Relaxed structures from a DFT study of the reaction Sb (adatom) + P (top layer) → Sb (top layer) + P (adatom) (incorporation of an adatom) on clean InP(110)

They can include metastable forms, forms that only their symmetry keeps from distorting, and reference structures, such as a clean host or a free molecule. Many lattices were held, and may come from another functional. Learned potentials proposed many of the starting structures, and made any amorphous part.

A slab (12 H, 30 In, 30 P and 1 Sb atoms, net moment 1 μB), relaxed in r2SCAN+rVV10 with the first 24 atoms held:
73
Lattice="12.4857 0 0 0 11.7716 0 0 0 25" pbc="T T F"
H 0 1.01 6
H 4.162 1.01 6
H 8.324 1.01 6
H 0 6.896 6
H 4.162 6.896 6
H 8.324 6.896 6
H 2.081 3.589 6.261
H 6.243 3.589 6.261
H 10.405 3.589 6.261
H 2.081 9.475 6.261
H 6.243 9.475 6.261
H 10.405 9.475 6.261
In 0 0 7.429
In 4.162 0 7.429
In 8.324 0 7.429
P 2.081 4.414 7.429
P 6.243 4.414 7.429
P 10.405 4.414 7.429
In 0 5.886 7.429
In 4.162 5.886 7.429
In 8.324 5.886 7.429
P 2.081 10.3 7.429
P 6.243 10.3 7.429
P 10.405 10.3 7.429
P 0.006 1.391 9.533
P 4.155 1.389 9.536
P 8.322 1.394 9.527
In 2.08 2.873 9.495
In 6.236 2.86 9.473
In 10.408 2.859 9.477
P 0.004 7.26 9.549
P 4.153 7.266 9.539
P 8.324 7.287 9.516
In 6.232 8.74 9.464
In 10.418 8.746 9.476
In 2.078 8.752 9.484
In 8.295 5.785 11.543
P 2.078 4.294 11.636
P 6.228 4.3 11.586
P 10.382 4.319 11.585
In 0.001 5.768 11.608
In 4.152 5.788 11.597
P 2.088 10.185 11.605
P 6.228 10.192 11.564
P 10.416 10.203 11.575
In 0.014 11.683 11.586
In 4.16 11.691 11.597
In 8.314 11.653 11.552
P 8.276 1.342 13.641
P 12.444 1.418 13.65
P 8.338 7.305 13.577
P 4.153 1.413 13.686
In 6.253 2.885 13.743
In 10.305 2.863 13.698
P 4.178 7.271 13.681
P 12.465 7.277 13.668
In 6.242 8.767 13.709
In 10.407 8.789 13.732
In 2.05 2.886 13.814
In 2.073 8.746 13.761
In 4.156 11.267 15.32
In 8.309 11.252 15.334
In 12.464 11.304 15.313
In 4.37 5.46 15.428
In 8.306 5.717 15.516
In 0.084 5.757 15.674
P 6.434 4.139 15.972
P 2.058 10.049 15.971
P 6.229 10 15.962
P 10.402 10.029 15.977
P 10.867 3.69 16.059
Sb 2.165 4.1 16.417
P 10.316 5.557 16.995

A slab (12 H, 30 In, 30 P and 1 Sb atoms, net moment 1 μB), relaxed in r2SCAN+rVV10 with the first 24 atoms held:
73
Lattice="12.4857 0 0 0 11.7716 0 0 0 25" pbc="T T F"
H 0 1.01 6
H 4.162 1.01 6
H 8.324 1.01 6
H 0 6.896 6
H 4.162 6.896 6
H 8.324 6.896 6
H 2.081 3.589 6.261
H 6.243 3.589 6.261
H 10.405 3.589 6.261
H 2.081 9.475 6.261
H 6.243 9.475 6.261
H 10.405 9.475 6.261
In 0 0 7.429
In 4.162 0 7.429
In 8.324 0 7.429
P 2.081 4.414 7.429
P 6.243 4.414 7.429
P 10.405 4.414 7.429
In 0 5.886 7.429
In 4.162 5.886 7.429
In 8.324 5.886 7.429
P 2.081 10.3 7.429
P 6.243 10.3 7.429
P 10.405 10.3 7.429
P 4.158 1.388 9.536
P 8.317 1.395 9.531
P 12.484 1.39 9.53
In 2.08 2.865 9.485
In 6.237 2.867 9.484
In 10.403 2.86 9.476
P -0.001 7.283 9.526
P 4.165 7.266 9.538
P 8.318 7.265 9.538
In 2.089 8.745 9.472
In 6.243 8.748 9.476
In 10.393 8.746 9.477
P 2.08 4.303 11.608
P 6.23 4.291 11.616
P 10.404 4.329 11.577
In 0.007 5.785 11.564
In 4.163 5.787 11.595
In 8.295 5.779 11.591
P 2.081 10.185 11.582
P 6.23 10.187 11.592
P 10.367 10.197 11.581
In 12.472 11.642 11.553
In 4.159 11.683 11.593
In 8.295 11.697 11.591
P 0.019 1.343 13.63
P 12.434 7.296 13.607
P 4.165 1.404 13.678
P 8.349 1.436 13.661
In 10.493 2.888 13.696
P 4.129 7.28 13.675
P 8.301 7.267 13.661
In 2.047 8.757 13.735
In 6.224 8.757 13.746
In 10.365 8.779 13.742
In 2.059 2.861 13.751
In 6.249 2.898 13.801
In 4.144 11.267 15.321
In 8.314 11.312 15.313
In 12.463 11.259 15.327
In 4.081 5.462 15.417
In 8.088 5.593 15.532
In 12.36 5.809 15.629
P 6.123 4.166 16.043
P 2.062 10.018 15.971
P 6.241 10.045 15.965
P 10.375 10.033 15.979
P 9.911 3.742 16.05
Sb 1.882 4.04 16.342
P 10.278 5.652 17.004

A slab (12 H, 30 In, 30 P and 1 Sb atoms, net moment 1 μB), relaxed in r2SCAN+rVV10 with the first 24 atoms held:
73
Lattice="12.4857 0 0 0 11.7716 0 0 0 25" pbc="T T F"
H 0 1.01 6
H 4.162 1.01 6
H 8.324 1.01 6
H 0 6.896 6
H 4.162 6.896 6
H 8.324 6.896 6
H 2.081 3.589 6.261
H 6.243 3.589 6.261
H 10.405 3.589 6.261
H 2.081 9.475 6.261
H 6.243 9.475 6.261
H 10.405 9.475 6.261
In 0 0 7.429
In 4.162 0 7.429
In 8.324 0 7.429
P 2.081 4.414 7.429
P 6.243 4.414 7.429
P 10.405 4.414 7.429
In 0 5.886 7.429
In 4.162 5.886 7.429
In 8.324 5.886 7.429
P 2.081 10.3 7.429
P 6.243 10.3 7.429
P 10.405 10.3 7.429
In 6.24 8.728 9.443
P 4.151 1.404 9.526
P 8.333 1.407 9.523
P 12.483 1.39 9.532
In 2.067 2.868 9.487
In 6.242 2.861 9.478
In 10.414 2.869 9.478
P 4.156 7.258 9.538
P 8.331 7.266 9.537
In 2.077 8.746 9.484
In 10.413 8.751 9.485
P 0 7.254 9.554
P 6.256 10.294 11.469
P 2.064 4.243 11.645
P 10.401 4.244 11.629
P 6.241 4.259 11.615
In 4.138 5.71 11.559
In 8.334 5.73 11.558
In 12.477 5.741 11.6
P 2.066 10.224 11.586
P 10.421 10.236 11.584
In 0.01 11.741 11.625
In 4.136 11.719 11.59
In 8.356 11.737 11.595
In 6.211 8.674 13.399
P 4.13 7.279 13.524
P 8.321 7.273 13.577
P 12.462 7.262 13.646
P 0.024 1.444 13.748
P 4.179 1.365 13.74
In 2.055 8.725 13.682
In 10.396 8.733 13.671
P 8.278 1.348 13.762
In 6.227 2.94 13.854
In 10.373 2.881 13.858
In 2.141 2.961 13.929
In 3.968 11.192 15.321
In 8.388 11.152 15.349
In 12.442 11.259 15.321
In 8.291 5.552 15.434
In 12.449 5.507 15.471
In 4.516 6.084 15.731
P 6.157 9.862 15.739
P 6.266 4.241 16.016
P 10.362 4.247 16.021
P 1.972 9.903 15.99
P 10.429 9.901 15.984
Sb 2.302 4.381 16.417
P 6.234 7.938 16.752

A slab (12 H, 30 In, 30 P and 1 Sb atoms, net moment 1 μB), relaxed in r2SCAN+rVV10 with the first 24 atoms held:
73
Lattice="12.4857 0 0 0 11.7716 0 0 0 25" pbc="T T F"
H 0 1.01 6
H 4.162 1.01 6
H 8.324 1.01 6
H 0 6.896 6
H 4.162 6.896 6
H 8.324 6.896 6
H 2.081 3.589 6.261
H 6.243 3.589 6.261
H 10.405 3.589 6.261
H 2.081 9.475 6.261
H 6.243 9.475 6.261
H 10.405 9.475 6.261
In 0 0 7.429
In 4.162 0 7.429
In 8.324 0 7.429
P 2.081 4.414 7.429
P 6.243 4.414 7.429
P 10.405 4.414 7.429
In 0 5.886 7.429
In 4.162 5.886 7.429
In 8.324 5.886 7.429
P 2.081 10.3 7.429
P 6.243 10.3 7.429
P 10.405 10.3 7.429
P 4.165 1.393 9.528
P 8.324 1.385 9.542
P 12.479 1.392 9.529
In 2.078 2.859 9.479
In 6.247 2.864 9.48
In 10.399 2.866 9.483
P 4.162 7.277 9.532
P 8.322 7.266 9.536
P 12.481 7.275 9.532
In 2.077 8.746 9.475
In 6.249 8.748 9.477
In 10.394 8.748 9.477
P 2.084 4.323 11.588
P 6.25 4.3 11.6
P 10.399 4.305 11.599
In 4.182 5.783 11.576
In 8.321 5.793 11.594
In 12.472 5.781 11.577
P 2.081 10.2 11.574
P 6.264 10.179 11.596
P 10.383 10.181 11.594
In 4.183 11.653 11.556
In 8.322 11.705 11.62
In 12.467 11.652 11.557
P 4.176 1.372 13.622
P 12.472 1.372 13.623
P 0.021 7.277 13.637
P 4.143 7.277 13.636
P 8.324 1.447 13.711
In 2.081 2.844 13.677
P 8.326 7.261 13.692
In 6.241 8.743 13.75
In 10.412 8.744 13.746
In 2.08 8.779 13.727
In 6.207 2.909 13.779
In 10.441 2.911 13.776
In 0.005 11.28 15.315
In 4.16 11.283 15.316
In 8.326 11.28 15.326
In 8.323 5.376 15.379
In 0.013 5.721 15.626
In 4.144 5.714 15.619
P 6.161 4.203 16.008
P 10.487 4.204 16.007
P 2.083 10.032 15.967
P 6.241 10.035 15.968
P 10.411 10.031 15.966
Sb 2.075 3.199 16.498
P 2.081 5.647 17.147

A slab (12 H, 30 In, 30 P and 1 Sb atoms, net moment 1 μB), relaxed in r2SCAN+rVV10 with the first 24 atoms held:
73
Lattice="12.4857 0 0 0 11.7716 0 0 0 25" pbc="T T F"
H 0 1.01 6
H 4.162 1.01 6
H 8.324 1.01 6
H 0 6.896 6
H 4.162 6.896 6
H 8.324 6.896 6
H 2.081 3.589 6.261
H 6.243 3.589 6.261
H 10.405 3.589 6.261
H 2.081 9.475 6.261
H 6.243 9.475 6.261
H 10.405 9.475 6.261
In 0 0 7.429
In 4.162 0 7.429
In 8.324 0 7.429
P 2.081 4.414 7.429
P 6.243 4.414 7.429
P 10.405 4.414 7.429
In 0 5.886 7.429
In 4.162 5.886 7.429
In 8.324 5.886 7.429
P 2.081 10.3 7.429
P 6.243 10.3 7.429
P 10.405 10.3 7.429
In 10.411 2.848 9.443
P 0.013 1.382 9.533
P 8.321 1.386 9.527
In 2.094 2.872 9.499
In 6.235 2.865 9.485
P 0.013 7.283 9.531
P 4.159 7.269 9.536
P 8.315 7.292 9.522
In 6.228 8.747 9.477
In 10.41 8.741 9.475
In 2.093 8.752 9.482
P 4.162 1.367 9.556
P 10.407 4.412 11.473
In 0.024 11.593 11.535
In 8.297 11.597 11.528
P 2.104 4.35 11.616
P 6.222 4.352 11.585
In 0.031 5.841 11.609
In 8.292 5.843 11.589
In 4.166 5.874 11.649
P 2.086 10.112 11.643
P 6.234 10.123 11.625
P 10.402 10.145 11.604
In 4.157 11.621 11.6
In 10.397 2.765 13.382
P 0.015 1.378 13.516
P 8.293 1.383 13.505
P 4.16 1.368 13.646
In 2.086 2.833 13.699
In 6.224 2.844 13.67
P 8.354 7.246 13.754
P 12.456 7.232 13.777
P 4.179 7.37 13.768
In 10.411 8.814 13.832
In 2.025 8.822 13.93
In 6.316 8.85 13.905
In 8.201 5.264 15.304
In 0.022 5.306 15.418
In 4.236 5.455 15.388
In 4.176 11.332 15.431
In 12.331 11.645 15.547
In 8.497 11.69 15.563
P 10.352 3.906 15.736
P 6.201 4.01 15.981
P 10.404 10.089 16.013
P 6.368 10.271 16.04
P 1.986 10.266 16.05
Sb 2.156 3.898 16.384
P 10.376 1.909 16.631

A slab (12 H, 30 In, 30 P and 1 Sb atoms, net moment 1 μB), relaxed in r2SCAN+rVV10 with the first 24 atoms held:
73
Lattice="12.4857 0 0 0 11.7716 0 0 0 25" pbc="T T F"
H 0 1.01 6
H 4.162 1.01 6
H 8.324 1.01 6
H 0 6.896 6
H 4.162 6.896 6
H 8.324 6.896 6
H 2.081 3.589 6.261
H 6.243 3.589 6.261
H 10.405 3.589 6.261
H 2.081 9.475 6.261
H 6.243 9.475 6.261
H 10.405 9.475 6.261
In 0 0 7.429
In 4.162 0 7.429
In 8.324 0 7.429
P 2.081 4.414 7.429
P 6.243 4.414 7.429
P 10.405 4.414 7.429
In 0 5.886 7.429
In 4.162 5.886 7.429
In 8.324 5.886 7.429
P 2.081 10.3 7.429
P 6.243 10.3 7.429
P 10.405 10.3 7.429
P 0.008 1.391 9.535
P 4.156 1.389 9.535
P 8.327 1.394 9.526
In 2.083 2.874 9.496
In 6.241 2.856 9.47
In 10.414 2.862 9.475
P 0.013 7.264 9.541
P 4.158 7.262 9.548
P 8.329 7.291 9.513
In 6.233 8.746 9.476
In 10.423 8.743 9.467
In 2.086 8.753 9.485
In 8.347 5.791 11.541
In 8.322 11.65 11.548
P 2.077 4.29 11.642
P 6.259 4.329 11.565
P 10.413 4.304 11.586
In 0.007 5.785 11.6
In 4.148 5.773 11.609
P 2.069 10.188 11.607
P 6.223 10.197 11.581
P 10.414 10.196 11.565
In 0 11.696 11.598
In 4.146 11.687 11.595
P 8.368 1.344 13.635
P 8.3 7.296 13.584
P 0 1.419 13.685
P 4.205 1.429 13.66
In 6.347 2.873 13.67
In 10.386 2.892 13.743
P 4.159 7.279 13.668
P 12.451 7.271 13.684
In 6.231 8.775 13.739
In 10.388 8.77 13.708
In 2.104 2.887 13.831
In 2.066 8.748 13.763
In 4.176 11.305 15.313
In 8.323 11.254 15.329
In 12.48 11.273 15.319
In 12.254 5.472 15.444
In 8.332 5.705 15.524
In 4.04 5.733 15.652
P 5.804 3.785 16.002
P 10.204 4.133 15.981
P 6.236 10.027 15.977
P 10.406 10.006 15.959
P 2.092 10.056 15.97
Sb 1.959 4.099 16.436
P 6.319 5.636 16.996

A slab (12 H, 30 In, 30 P and 1 Sb atoms, net moment 1 μB), relaxed in r2SCAN+rVV10 with the first 24 atoms held:
73
Lattice="12.4857 0 0 0 11.7716 0 0 0 25" pbc="T T F"
H 0 1.01 6
H 4.162 1.01 6
H 8.324 1.01 6
H 0 6.896 6
H 4.162 6.896 6
H 8.324 6.896 6
H 2.081 3.589 6.261
H 6.243 3.589 6.261
H 10.405 3.589 6.261
H 2.081 9.475 6.261
H 6.243 9.475 6.261
H 10.405 9.475 6.261
In 0 0 7.429
In 4.162 0 7.429
In 8.324 0 7.429
P 2.081 4.414 7.429
P 6.243 4.414 7.429
P 10.405 4.414 7.429
In 0 5.886 7.429
In 4.162 5.886 7.429
In 8.324 5.886 7.429
P 2.081 10.3 7.429
P 6.243 10.3 7.429
P 10.405 10.3 7.429
In 2.08 8.733 9.448
P 4.168 1.404 9.526
P 8.322 1.393 9.531
P 12.475 1.405 9.525
In 2.079 2.862 9.484
In 6.249 2.868 9.481
In 10.392 2.867 9.479
P 4.168 7.264 9.538
P 12.48 7.263 9.538
In 6.253 8.748 9.482
In 10.395 8.748 9.485
P 8.323 7.252 9.551
P 2.082 10.294 11.48
In 8.325 -0.001 11.641
P 6.25 4.239 11.635
P 10.397 4.241 11.631
P 2.082 4.256 11.629
In 4.186 5.716 11.554
In 8.322 5.741 11.597
In 12.464 5.713 11.552
P 6.274 10.235 11.578
P 10.377 10.236 11.579
In 4.203 11.719 11.589
In 12.45 11.719 11.589
In 2.083 8.672 13.414
P 4.184 7.28 13.537
P 12.468 7.276 13.535
P 8.324 7.263 13.641
P 0.004 1.344 13.749
In 6.261 8.737 13.667
In 10.391 8.731 13.664
P 4.156 1.339 13.752
P 8.324 1.48 13.77
In 2.081 2.875 13.829
In 6.184 2.957 13.918
In 10.461 2.964 13.913
In 4.285 11.154 15.343
In 12.362 11.155 15.336
In 8.325 11.27 15.318
In 8.319 5.454 15.417
In 4.061 5.847 15.622
In 0.098 5.852 15.626
P 2.079 9.838 15.759
P 6.156 4.39 16.047
P 10.487 4.394 16.044
P 6.318 9.897 15.982
P 10.333 9.896 15.978
Sb 2.079 4.04 16.387
P 2.077 7.849 16.676

A slab (12 H, 30 In, 30 P and 1 Sb atoms, net moment 1 μB), relaxed in r2SCAN+rVV10 with the first 24 atoms held:
73
Lattice="12.4857 0 0 0 11.7716 0 0 0 25" pbc="T T F"
H 0 1.01 6
H 4.162 1.01 6
H 8.324 1.01 6
H 0 6.896 6
H 4.162 6.896 6
H 8.324 6.896 6
H 2.081 3.589 6.261
H 6.243 3.589 6.261
H 10.405 3.589 6.261
H 2.081 9.475 6.261
H 6.243 9.475 6.261
H 10.405 9.475 6.261
In 0 0 7.429
In 4.162 0 7.429
In 8.324 0 7.429
P 2.081 4.414 7.429
P 6.243 4.414 7.429
P 10.405 4.414 7.429
In 0 5.886 7.429
In 4.162 5.886 7.429
In 8.324 5.886 7.429
P 2.081 10.3 7.429
P 6.243 10.3 7.429
P 10.405 10.3 7.429
P 4.165 1.383 9.535
P 8.32 1.373 9.548
P 12.478 1.384 9.535
In 2.078 2.851 9.456
In 6.247 2.866 9.484
In 10.394 2.864 9.485
P 4.168 7.284 9.528
P 8.327 7.276 9.531
P 12.478 7.281 9.53
In 2.078 8.743 9.473
In 6.251 8.749 9.478
In 10.401 8.752 9.481
P 2.083 4.381 11.515
P 6.27 4.332 11.595
P 10.38 4.33 11.596
In 4.197 5.816 11.584
In 12.454 5.812 11.587
In 8.326 5.864 11.629
P 6.247 10.143 11.618
P 10.4 10.147 11.619
P 2.08 10.156 11.596
In 4.18 11.621 11.559
In 8.322 11.637 11.594
In 12.469 11.625 11.56
In 2.077 2.793 13.491
P 4.168 1.367 13.576
P 12.472 1.368 13.578
P 8.32 1.357 13.661
In 6.247 2.822 13.687
In 10.393 2.821 13.689
P 4.158 7.259 13.716
P 12.478 7.26 13.717
P 8.322 7.371 13.738
In 2.074 8.784 13.787
In 6.191 8.852 13.878
In 10.448 8.859 13.883
In 4.408 5.371 15.345
In 8.321 5.398 15.278
In 12.227 5.373 15.347
In 8.318 11.319 15.443
In 0.158 11.595 15.605
In 3.997 11.59 15.601
P 6.356 4.025 15.98
P 10.282 4.023 15.983
P 2.075 9.979 15.991
P 6.144 10.216 16.049
Sb 2.076 3.972 16.142
P 10.495 10.221 16.054
P 2.077 1.502 16.797
